Relaxed structures from a DFT study of these cases:
- an O vacancy with added F near the interface of amorphous SiO2 on amorphous InGaZnO4
- an O vacancy near the interface of amorphous SiO2 on amorphous InGaZnO4

They can include metastable forms and reference structures, such as a clean host or a free molecule. Learned potentials proposed many of the starting structures, and made any amorphous part.

A periodic cell (FGa20In20O149Si35Zn20, net moment 1 μB), relaxed in HSE06:
245
Lattice="11 0 0 0 11 0 0 0 26.3236" pbc="T T T"
O 7.613 9.992 0.146
Si 9.303 10.038 0.096
Zn 8.74 2.004 0.33
O 9.772 0.506 0.447
O 6.727 1.901 0.381
O 4.656 3.766 0.539
O 1.552 7.506 0.503
Zn 0.444 5.825 0.571
Ga 6.25 0.154 0.712
O 2.185 2.52 0.702
O 2.142 10.473 0.783
In 5.4 5.818 0.917
O 9.534 5.953 1.045
O 6.688 7.447 1.084
O 9.975 8.991 1.152
In 8.637 7.534 1.93
Ga 0.919 8.703 1.926
Zn 3.019 3.879 1.966
F 9.053 3.198 2.143
In 1.896 1.007 2.172
O 1.074 4.763 2.174
O 6.038 10.788 2.47
O 4.306 5.411 2.66
Zn 4.61 9.377 2.734
O 2.696 8.46 2.839
Ga 10.79 3.64 2.884
O 10.94 7.481 3.093
O 0.739 10.249 3.107
O 0.303 1.949 3.152
O 5.964 2.854 3.151
O 3.502 10.935 3.329
O 3.05 2.53 3.433
Zn 7.76 2.46 3.613
Zn 3.657 6.996 3.747
O 8.156 8.547 3.671
Ga 5.54 4.531 3.791
Zn 7.403 10.296 3.845
O 7.023 5.61 3.918
Zn 0.786 5.941 3.948
In 5.017 1.195 4.007
O 8.564 0.839 4.205
Ga 2.23 9.855 4.15
O 5.131 8.216 4.271
O 10.328 4.506 4.461
In 10.636 0.617 4.641
In 9.94 8.185 4.799
O 2.421 6.145 4.942
Zn 6.834 7.403 4.871
Ga 2.568 2.216 5.196
O 6.17 10.901 5.262
O 1.723 0.584 5.369
In 8.385 4.952 5.415
O 4.753 4.572 5.454
O 7.298 3.14 5.566
O 2.62 9.03 5.708
O 10.579 9.848 5.737
O 4.265 1.889 5.897
O 8.593 6.962 5.853
Zn 5.06 9.318 5.984
O 0.194 7.004 6.095
O 10.099 1.856 6.296
O 1.856 3.578 6.251
Ga 3.146 4.99 6.295
In 7.927 1.231 6.381
Zn 10.864 3.647 6.36
Ga 1.893 7.541 6.527
Ga 5.62 3.509 6.745
O 6.228 7.945 6.966
In 1.979 10.492 7.24
O 9.458 4.782 7.285
O 3.006 6.394 7.452
Ga 10.02 6.626 7.512
O 8.181 10.493 7.453
O 6.123 1.833 7.607
O 6.601 4.895 7.649
Zn 10.047 9.818 7.615
O 4.24 10.149 7.567
Ga 4.497 0.966 7.659
O 3.987 3.895 7.903
Ga 7.531 8.832 7.902
O 2.731 1.273 8.137
O 1.58 8.624 8.181
Zn 10.355 1.652 8.347
O 9.225 8.119 8.278
O 8.478 2.221 8.443
Zn 5.688 6.617 8.384
Ga 2.388 3.023 8.47
O 0.315 10.986 8.46
Ga 7.956 4.02 8.609
O 0.552 3.253 8.738
O 0.371 6.156 8.783
Ga 6.79 1.486 9.409
In 2.291 6.97 9.406
O 4.351 7.636 9.508
O 6.843 9.125 9.603
O 5.011 0.718 9.677
Ga 10.781 4.678 9.661
In 4.746 9.618 9.714
Zn 4.819 4.088 9.837
O 6.615 3.306 9.929
O 8.947 4.883 9.925
Zn 0.923 9.647 9.996
O 3.112 3.008 10.257
O 6.299 6.128 10.426
O 3.495 5.553 10.574
O 7.654 0.725 10.836
O 2.858 10.122 10.755
In 8.343 9.699 10.897
O 10.305 10.347 10.864
In 3.157 1.117 11.027
O 1.39 7.992 11.098
Ga 7.936 5.832 11.215
O 0.533 4.964 11.326
Ga 4.787 6.732 11.313
O 9.775 2.495 11.448
Zn 2.368 4.28 11.53
O 8.989 7.257 11.679
In 7.748 2.649 11.818
Ga 10.596 0.888 11.866
O 1.292 1.582 12.008
O 4.757 8.48 12.067
In 0.133 6.9 12.35
O 5.732 2.495 12.358
Zn 10.57 3.83 12.622
O 7.61 4.625 12.573
In 2.704 8.903 12.732
O 7.579 9.484 12.811
O 3.624 1.137 13.089
O 4.582 5.707 13.075
O 9.944 0.035 13.434
O 2.204 6.852 13.388
O 2.475 4.168 13.463
Zn 8.518 7.899 13.527
Ga 5.766 9.193 13.527
Si 5.138 1.54 13.553
O 5.945 0.131 13.675
O 10.252 5.488 13.656
O 10.409 8.374 13.706
Zn 7.924 0.194 13.767
O 1.382 10.112 13.765
In 5.978 4.229 13.893
Si 3.136 5.62 13.897
In 1.925 2.067 14.01
O 8.247 2.092 14.017
O 10.878 2.684 14.156
Si 10.85 9.861 14.158
O 6.684 7.774 14.417
O 4.102 9.215 14.52
O 5.148 2.547 14.787
Si 9.487 2.541 14.983
Si 9.777 5.445 15.198
O 8.677 6.635 15.426
O 9.114 4.017 15.55
O 6.373 5.315 15.523
O 3.437 5.643 15.485
Si 7.032 6.734 15.628
O 10.379 10.008 15.719
O 2.122 2 15.981
O 0.058 5.688 16.133
Si 4.081 9.689 16.082
O 9.746 1.536 16.218
O 5.399 10.599 16.287
O 2.769 10.508 16.514
O 7.913 10.774 16.476
Si 9.521 -0.001 16.657
Si 3.612 5.126 17.012
Si 2.491 0.99 17.145
O 4.401 3.742 17.071
O 6.684 7.399 17.055
O 4.254 8.457 17.095
Si 6.527 0.193 17.248
O 6.327 1.789 17.404
O 2.115 4.978 17.633
Si 0.597 5.525 17.63
Si 4.973 2.528 17.937
Si 5.291 7.5 17.872
O 3.805 1.415 18.01
O 4.481 6.115 17.961
O 1.296 0.904 18.228
O 9.941 10.756 18.187
O 0.562 7.01 18.282
O 10.616 4.552 18.48
O 6.484 10.54 18.727
Si 10.941 0.702 19.045
O 10.112 2.071 19.267
O 5.756 8.083 19.32
O 5.359 3.092 19.413
O 2.597 8.131 19.589
Si 10.36 3.58 19.74
Si 1.159 7.396 19.715
Si 5.882 9.608 19.89
O 4.357 9.967 20.32
O 3.126 4.003 20.444
O 0.277 0.038 20.469
O 0.175 8.404 20.505
O 1.367 6.043 20.557
O 0.657 3.538 20.689
Si 4.708 3.849 20.659
O 9.114 4.098 20.657
Si 3.337 8.839 20.848
O 5.265 5.36 20.852
Si 1.783 4.59 21.089
O 6.742 9.784 21.236
Si 0.621 9.732 21.331
O 4.049 7.665 21.722
O 2.194 9.598 21.7
O 4.977 3.009 22.012
Si 5.017 6.416 22.047
Si 8.825 3.975 22.239
O 6.478 6.975 22.394
O 7.555 3.031 22.516
O 1.925 4.744 22.684
O 10.847 9.817 22.726
O 8.905 8.052 22.807
Si 6.773 10.368 22.76
O 6.094 0.833 22.862
O 8.539 5.427 22.943
Si 6.124 2.429 22.975
O 10.154 3.448 22.989
O 8.353 10.616 23.077
Si 7.862 6.89 23.172
O 4.379 5.582 23.311
Si 9.442 9.476 23.392
O 6.123 9.363 23.816
Si 2.933 5.085 23.881
O 5.804 2.889 24.499
Si 10.586 3.511 24.547
O 2.379 6.366 24.717
O 0.74 2.421 24.817
O 2.984 3.72 24.767
O 7.598 6.922 24.782
O 9.681 9.407 24.979
O 2.968 0.947 25.07
O 10.881 5.009 25.126
O 2.827 9.104 25.053
O 9.167 3.238 25.329
Si 2.256 2.397 25.409
In 8.7 5.323 25.632
In 6.197 8.454 25.61
Si 2.757 7.601 25.697
Si 3.154 10.507 25.851
Si 5.952 3.235 26.066
O 4.31 7.309 26.18
O 6.893 4.555 26.306
O 4.759 10.344 26.291
